Relaxed structures: Fm-3m CsF(100) on Ia-3 Sc2O3(100)

5 cells of CsF(100) on 1 of Sc2O3(100), with [031] along [001]; the film is strained by +4.6% and +4.6% in the plane and −1.8% along its normal. The learned potential PET-MAD placed the film on the substrate, for up to three pairs of terminations. DFT then relaxed up to 6 Å on each side of the interface, with the rest of the substrate held and the rest of the film rigid, and the same atoms of each slab alone.

The interface (35 Cs, 35 F, 96 O and 64 Sc atoms), relaxed in r2SCAN+rVV10:
230
Lattice="9.8413 0 0 0 9.8413 0 0 0 53.76" pbc="T T F"
O 8.388 6.138 6.816
Sc 4.569 7.184 8.006
Sc 9.37 7.322 7.979
Sc 7.641 4.934 8.194
Sc 2.415 0.118 8.335
O 1.343 8.156 8.528
O 3.66 1.528 8.822
O 6.145 6.564 8.798
O 8.879 3.501 8.884
O 3.496 5.941 8.917
O 6.584 0.968 9.013
O 3.908 8.7 9.031
O 8.446 8.693 8.978
O 6.215 3.91 9.275
O 1.175 1.056 9.433
O 8.749 6.106 9.473
Sc 5.095 0.454 10.027
Sc 7.415 2.397 9.987
Sc 5.031 5.153 10.219
Sc 2.434 7.289 10.208
Sc 2.573 2.319 10.316
Sc 7.355 7.495 10.28
Sc 9.763 9.535 10.267
Sc 9.694 4.529 10.377
O 1.097 6.072 11.13
O 8.801 1.177 11.192
O 3.891 3.724 11.16
O 5.934 8.697 11.159
O 1.532 8.728 11.438
O 3.427 1.044 11.527
O 1.197 3.401 11.488
O 6.449 6.015 11.511
O 6.106 1.559 11.588
O 8.313 3.835 11.574
O 3.746 6.428 11.582
O 8.649 8.365 11.672
Sc 7.33 0.061 12.323
Sc 2.495 4.914 12.309
Sc 4.619 2.433 12.673
Sc 9.478 2.442 12.676
Sc 0.35 7.385 12.673
Sc 5.262 7.389 12.654
Sc 7.369 4.925 13.033
Sc 2.473 9.826 13.01
O 1.17 1.522 13.726
O 6.091 3.399 13.726
O 8.671 6.442 13.726
O 3.75 8.32 13.726
O 8.32 1.066 13.83
O 3.399 3.855 13.83
O 1.522 5.987 13.83
O 6.442 8.775 13.83
O 3.855 1.17 14.182
O 8.775 3.75 14.182
O 5.987 6.091 14.182
O 1.066 8.671 14.182
Sc 0 0.351 15.12
Sc 2.46 2.46 15.12
Sc 7.381 2.46 15.12
Sc 4.921 4.57 15.12
Sc 0 5.272 15.12
Sc 2.46 7.381 15.12
Sc 7.381 7.381 15.12
Sc 4.921 9.49 15.12
O 5.987 1.17 16.059
O 1.066 3.75 16.059
O 3.855 6.091 16.059
O 8.775 8.671 16.059
O 1.522 1.066 16.41
O 6.442 3.855 16.41
O 8.32 5.987 16.41
O 3.399 8.775 16.41
O 8.671 1.522 16.515
O 3.75 3.399 16.515
O 1.17 6.442 16.515
O 6.091 8.32 16.515
Sc 7.381 0 17.23
Sc 2.46 4.921 17.23
Sc 0.351 2.46 17.581
Sc 5.272 2.46 17.581
Sc 4.57 7.381 17.581
Sc 9.49 7.381 17.581
Sc 2.46 0 17.932
Sc 7.381 4.921 17.932
O 3.75 1.522 18.647
O 8.671 3.399 18.647
O 6.091 6.442 18.647
O 1.17 8.32 18.647
O 6.442 1.066 18.751
O 1.522 3.855 18.751
O 3.399 5.987 18.751
O 8.32 8.775 18.751
O 1.066 1.17 19.102
O 5.987 3.75 19.102
O 8.775 6.091 19.102
O 3.855 8.671 19.102
Sc 4.921 0.351 20.041
Sc 2.46 2.46 20.041
Sc 7.381 2.46 20.041
Sc 0 4.57 20.041
Sc 4.921 5.272 20.041
Sc 2.46 7.381 20.041
Sc 7.381 7.381 20.041
Sc 0 9.49 20.041
O 8.775 1.17 20.98
O 3.855 3.75 20.98
O 1.066 6.091 20.98
O 5.987 8.671 20.98
O 3.399 1.066 21.331
O 8.32 3.855 21.331
O 6.442 5.987 21.331
O 1.522 8.775 21.331
O 6.091 1.522 21.435
O 1.17 3.399 21.435
O 3.75 6.442 21.435
O 8.671 8.32 21.435
Sc 7.367 0.032 22.13
Sc 2.487 4.9 22.129
Sc 4.559 2.451 22.526
Sc 9.495 2.458 22.495
Sc 0.364 7.398 22.485
Sc 5.234 7.399 22.487
Sc 2.479 9.816 22.849
Sc 7.36 4.934 22.866
O 1.185 1.492 23.515
O 6.082 3.44 23.532
O 1.57 6.005 23.586
O 3.729 8.28 23.586
O 6.399 8.829 23.615
O 8.311 1.099 23.693
O 3.389 3.817 23.697
O 8.681 6.443 23.701
O 3.854 1.138 24.007
O 8.759 3.762 24.009
O 5.969 6.147 24.027
O 1.039 8.655 23.99
Sc 0.202 5.234 24.754
Sc 7.329 7.616 24.821
Sc 0.029 0.297 24.876
Sc 7.347 2.513 24.921
Sc 2.475 2.352 24.995
Sc 4.842 4.689 24.964
Sc 2.479 7.391 25.089
Sc 4.768 9.424 25.082
O 1.104 3.704 25.736
O 5.971 1.182 25.847
O 3.599 5.899 25.924
O 8.648 8.839 25.852
O 1.334 1.077 26.206
O 6.384 3.952 26.169
O 3.299 8.782 26.222
O 0.922 6.361 26.279
O 6.142 8.292 26.289
O 3.65 3.199 26.589
O 8.389 1.788 26.681
Sc 7.29 9.792 26.971
Sc 2.148 4.934 27.096
Sc 5.399 2.618 27.217
Sc 0.34 2.423 27.274
Cs 8.142 5.607 28.056
Cs 1.015 8.585 28.19
O 0.753 4.033 28.338
F 5.677 0.896 28.439
Cs 4.715 7.646 28.514
F 7.839 8.973 28.782
F 2.885 5.63 28.922
F 5.764 3.633 29.001
F 0.552 1.348 29.074
Cs 3.025 2.68 29.627
Cs 7.804 1.915 29.931
Cs 2.071 6.048 31.841
Cs 8.181 8.007 32.048
Cs 6.01 4.361 32.188
F 8.951 4.95 32.199
F 5.172 7.112 32.168
F 1.304 8.985 32.205
F 3.214 3.181 32.344
Cs 4.259 9.826 32.257
F 7.08 0.876 32.362
Cs 0.497 2.079 32.37
F 4.204 0.15 35.118
Cs 7.156 1.134 35.118
F 0.267 2.118 35.118
Cs 3.22 3.102 35.118
F 6.172 4.086 35.118
Cs 9.124 5.07 35.118
F 2.236 6.055 35.118
Cs 5.188 7.039 35.118
F 8.14 8.023 35.118
Cs 1.251 9.007 35.118
Cs 4.204 0.15 38.04
F 7.156 1.134 38.04
Cs 0.267 2.118 38.04
F 3.22 3.102 38.04
Cs 6.172 4.086 38.04
F 9.124 5.07 38.04
Cs 2.236 6.055 38.04
F 5.188 7.039 38.04
Cs 8.14 8.023 38.04
F 1.251 9.007 38.04
F 4.204 0.15 40.962
Cs 7.156 1.134 40.962
F 0.267 2.118 40.962
Cs 3.22 3.102 40.962
F 6.172 4.086 40.962
Cs 9.124 5.07 40.962
F 2.236 6.055 40.962
Cs 5.188 7.039 40.962
F 8.14 8.023 40.962
Cs 1.251 9.007 40.962
Cs 4.214 0.141 43.895
F 7.143 1.134 43.944
Cs 0.277 2.11 43.895
F 3.206 3.102 43.944
Cs 6.182 4.078 43.895
F 9.111 5.07 43.944
Cs 2.245 6.046 43.895
F 5.174 7.039 43.944
Cs 8.15 8.014 43.895
F 1.238 9.007 43.944
F 4.197 0.153 46.753
Cs 7.155 1.135 46.836
F 0.261 2.122 46.753
Cs 3.219 3.103 46.836
F 6.165 4.09 46.753
Cs 9.123 5.071 46.836
F 2.229 6.058 46.753
Cs 5.187 7.04 46.836
F 8.134 8.026 46.753
Cs 1.25 9.008 46.836

The strained slab of Fm-3m CsF(100) alone (35 Cs and 35 F atoms), relaxed in r2SCAN+rVV10:
70
Lattice="9.8413 0 0 0 9.8413 0 0 0 30.72" pbc="T T F"
F 4.173 0.161 6.634
Cs 7.142 1.164 6.555
F 0.228 2.131 6.643
Cs 3.191 3.113 6.554
F 6.137 4.096 6.64
Cs 9.091 5.094 6.556
F 2.202 6.07 6.636
Cs 5.162 7.055 6.551
F 8.111 8.029 6.634
Cs 1.222 9.012 6.553
F 7.127 1.139 9.449
F 3.193 3.112 9.44
F 9.094 5.086 9.444
F 5.16 7.052 9.446
F 1.223 9.011 9.441
Cs 4.196 0.145 9.499
Cs 0.266 2.126 9.504
Cs 6.15 4.092 9.504
Cs 2.214 6.062 9.5
Cs 8.12 8.038 9.503
F 4.181 0.155 12.451
Cs 7.134 1.139 12.451
F 0.245 2.123 12.451
Cs 3.197 3.107 12.451
F 6.15 4.091 12.451
Cs 9.102 5.075 12.451
F 2.213 6.059 12.451
Cs 5.166 7.043 12.451
F 8.118 8.027 12.451
Cs 1.229 9.012 12.451
Cs 4.181 0.155 15.373
F 7.134 1.139 15.373
Cs 0.245 2.123 15.373
F 3.197 3.107 15.373
Cs 6.15 4.091 15.373
F 9.102 5.075 15.373
Cs 2.213 6.059 15.373
F 5.166 7.043 15.373
Cs 8.118 8.027 15.373
F 1.229 9.012 15.373
F 4.181 0.155 18.295
Cs 7.134 1.139 18.295
F 0.245 2.123 18.295
Cs 3.197 3.107 18.295
F 6.15 4.091 18.295
Cs 9.102 5.075 18.295
F 2.213 6.059 18.295
Cs 5.166 7.043 18.295
F 8.118 8.027 18.295
Cs 1.229 9.012 18.295
Cs 4.191 0.146 21.227
Cs 0.255 2.114 21.227
Cs 6.16 4.083 21.227
Cs 2.223 6.051 21.227
Cs 8.128 8.019 21.227
F 7.12 1.139 21.277
F 3.184 3.107 21.277
F 9.089 5.075 21.277
F 5.152 7.043 21.277
F 1.216 9.012 21.277
F 4.175 0.158 24.086
F 0.238 2.126 24.086
F 6.143 4.095 24.086
F 2.207 6.063 24.086
F 8.111 8.031 24.086
Cs 7.133 1.14 24.169
Cs 3.196 3.108 24.169
Cs 9.101 5.076 24.169
Cs 5.165 7.045 24.169
Cs 1.228 9.013 24.169

The interface (35 Cs, 35 F, 96 O and 64 Sc atoms), relaxed in r2SCAN+rVV10:
230
Lattice="9.8413 0 0 0 9.8413 0 0 0 56" pbc="T T F"
O 6.272 3.726 7.459
O 8.486 6.121 7.458
Sc 5.436 2.523 8.618
Sc 7.379 4.925 8.575
Sc 9.33 7.316 8.622
Sc 2.461 0.001 9.027
O 3.631 1.706 9.306
O 1.294 8.139 9.305
O 6.395 1.089 9.607
O 8.736 3.509 9.613
O 6.023 6.335 9.612
O 8.369 8.752 9.608
O 1.22 0.989 10.113
O 6.046 3.674 10.13
O 8.712 6.167 10.129
O 3.703 8.853 10.115
Sc 7.507 2.391 10.781
Sc 7.256 7.45 10.782
Sc 5.036 0.363 10.885
Sc 9.727 9.479 10.887
Sc 2.496 2.328 10.98
Sc 9.573 4.614 11
Sc 5.191 5.227 11.002
Sc 2.428 7.515 10.981
O 3.816 3.744 11.806
O 1.106 6.099 11.805
O 8.817 1.152 11.864
O 5.946 8.691 11.865
O 1.144 3.413 12.115
O 3.778 6.429 12.116
O 3.425 1.072 12.187
O 1.496 8.77 12.187
O 6.117 1.499 12.315
O 8.262 3.804 12.267
O 6.502 6.04 12.267
O 8.647 8.345 12.315
Sc 2.46 4.919 12.933
Sc 7.38 0 13.018
Sc 9.483 2.446 13.349
Sc 4.604 2.463 13.343
Sc 0.318 7.379 13.344
Sc 5.28 7.397 13.348
Sc 2.46 0 13.718
Sc 7.38 4.921 13.75
O 1.17 1.522 14.409
O 6.091 3.399 14.409
O 8.671 6.442 14.409
O 3.75 8.32 14.409
O 8.32 1.066 14.513
O 3.399 3.855 14.513
O 1.522 5.987 14.513
O 6.442 8.775 14.513
O 3.855 1.17 14.864
O 8.775 3.75 14.864
O 5.987 6.091 14.864
O 1.066 8.671 14.864
Sc 0 0.351 15.803
Sc 2.46 2.46 15.803
Sc 7.381 2.46 15.803
Sc 4.921 4.57 15.803
Sc 0 5.272 15.803
Sc 2.46 7.381 15.803
Sc 7.381 7.381 15.803
Sc 4.921 9.49 15.803
O 5.987 1.17 16.742
O 1.066 3.75 16.742
O 3.855 6.091 16.742
O 8.775 8.671 16.742
O 1.522 1.066 17.093
O 6.442 3.855 17.093
O 8.32 5.987 17.093
O 3.399 8.775 17.093
O 8.671 1.522 17.197
O 3.75 3.399 17.197
O 1.17 6.442 17.197
O 6.091 8.32 17.197
Sc 7.381 0 17.912
Sc 2.46 4.921 17.912
Sc 0.351 2.46 18.263
Sc 5.272 2.46 18.263
Sc 4.57 7.381 18.263
Sc 9.49 7.381 18.263
Sc 2.46 0 18.614
Sc 7.381 4.921 18.614
O 3.75 1.522 19.329
O 8.671 3.399 19.329
O 6.091 6.442 19.329
O 1.17 8.32 19.329
O 6.442 1.066 19.433
O 1.522 3.855 19.433
O 3.399 5.987 19.433
O 8.32 8.775 19.433
O 1.066 1.17 19.785
O 5.987 3.75 19.785
O 8.775 6.091 19.785
O 3.855 8.671 19.785
Sc 4.921 0.351 20.724
Sc 2.46 2.46 20.724
Sc 7.381 2.46 20.724
Sc 0 4.57 20.724
Sc 4.921 5.272 20.724
Sc 2.46 7.381 20.724
Sc 7.381 7.381 20.724
Sc 0 9.49 20.724
O 8.775 1.17 21.662
O 3.855 3.75 21.662
O 1.066 6.091 21.662
O 5.987 8.671 21.662
O 3.399 1.066 22.014
O 8.32 3.855 22.014
O 6.442 5.987 22.014
O 1.522 8.775 22.014
O 6.091 1.522 22.118
O 1.17 3.399 22.118
O 3.75 6.442 22.118
O 8.671 8.32 22.118
Sc 7.381 0.001 22.799
Sc 2.46 4.921 22.768
Sc 4.57 2.445 23.187
Sc 9.514 2.461 23.19
Sc 0.353 7.397 23.188
Sc 5.248 7.382 23.188
Sc 2.46 0.001 23.526
Sc 7.383 4.921 23.602
O 1.185 1.51 24.224
O 3.736 8.333 24.223
O 8.336 1.041 24.339
O 3.348 3.83 24.266
O 1.575 6.013 24.266
O 6.425 8.803 24.335
O 6.065 3.419 24.408
O 8.702 6.423 24.409
O 3.897 1.155 24.665
O 8.734 3.729 24.721
O 6.032 6.114 24.717
O 1.024 8.688 24.668
Sc 4.68 4.641 25.519
Sc 0.247 5.203 25.523
Sc 7.405 2.281 25.568
Sc 7.358 7.563 25.56
Sc 0.075 0.357 25.678
Sc 2.54 2.413 25.694
Sc 2.386 7.43 25.693
Sc 4.846 9.489 25.678
O 1.132 3.684 26.438
O 3.797 6.161 26.436
O 6.092 1.048 26.541
O 8.668 8.797 26.543
O 1.542 1.063 26.903
O 3.856 3.482 26.912
O 1.074 6.362 26.916
O 3.375 8.783 26.902
O 8.64 1.69 27.106
O 6.12 8.154 27.092
Sc 7.375 9.837 27.655
Sc 2.475 4.923 27.761
Sc 0.584 2.334 28.057
Sc 4.342 7.522 28.059
O 1.599 3.67 29.071
O 3.342 6.18 29.076
Cs 4.231 1.779 29.342
Cs 0.58 8.114 29.269
F 7.451 9.818 29.606
F 0.349 1.159 29.674
F 4.663 8.695 29.655
Cs 8.297 3.019 30.905
Cs 6.354 6.622 30.898
F 5.583 3.827 31.054
F 9.127 5.883 31.056
Cs 2.156 5.106 31.327
F 8.427 2.748 33.803
F 6.303 6.901 33.816
Cs 7.373 9.741 33.794
Cs 1.47 1.741 33.864
Cs 5.337 3.66 33.852
Cs 9.211 5.907 33.905
Cs 3.433 7.878 33.913
F 0.509 8.728 33.949
F 4.413 0.769 33.953
F 2.483 4.591 34.053
Cs 4.396 0.879 36.794
F 1.443 1.863 36.794
Cs 8.332 2.847 36.794
F 5.38 3.832 36.794
Cs 2.428 4.816 36.794
F 9.316 5.8 36.794
Cs 6.364 6.784 36.794
F 3.412 7.768 36.794
Cs 0.459 8.752 36.794
F 7.348 9.736 36.794
F 4.396 0.879 39.716
Cs 1.443 1.863 39.716
F 8.332 2.847 39.716
Cs 5.38 3.832 39.716
F 2.428 4.816 39.716
Cs 9.316 5.8 39.716
F 6.364 6.784 39.716
Cs 3.412 7.768 39.716
F 0.459 8.752 39.716
Cs 7.348 9.736 39.716
Cs 4.396 0.879 42.638
F 1.443 1.863 42.638
Cs 8.332 2.847 42.638
F 5.38 3.832 42.638
Cs 2.428 4.816 42.638
F 9.316 5.8 42.638
Cs 6.364 6.784 42.638
F 3.412 7.768 42.638
Cs 0.459 8.752 42.638
F 7.348 9.736 42.638
F 4.382 0.879 45.619
Cs 1.453 1.872 45.57
F 8.319 2.848 45.619
Cs 5.39 3.84 45.57
F 2.414 4.816 45.619
Cs 9.326 5.808 45.57
F 6.351 6.784 45.619
Cs 3.422 7.777 45.57
F 0.446 8.752 45.619
Cs 7.358 9.745 45.57
F 1.437 1.86 48.428
F 5.373 3.828 48.428
F 9.31 5.796 48.428
F 3.405 7.765 48.428
F 7.341 9.733 48.428
Cs 4.395 0.878 48.511
Cs 8.331 2.846 48.511
Cs 2.427 4.815 48.511
Cs 6.363 6.783 48.511
Cs 0.458 8.751 48.511
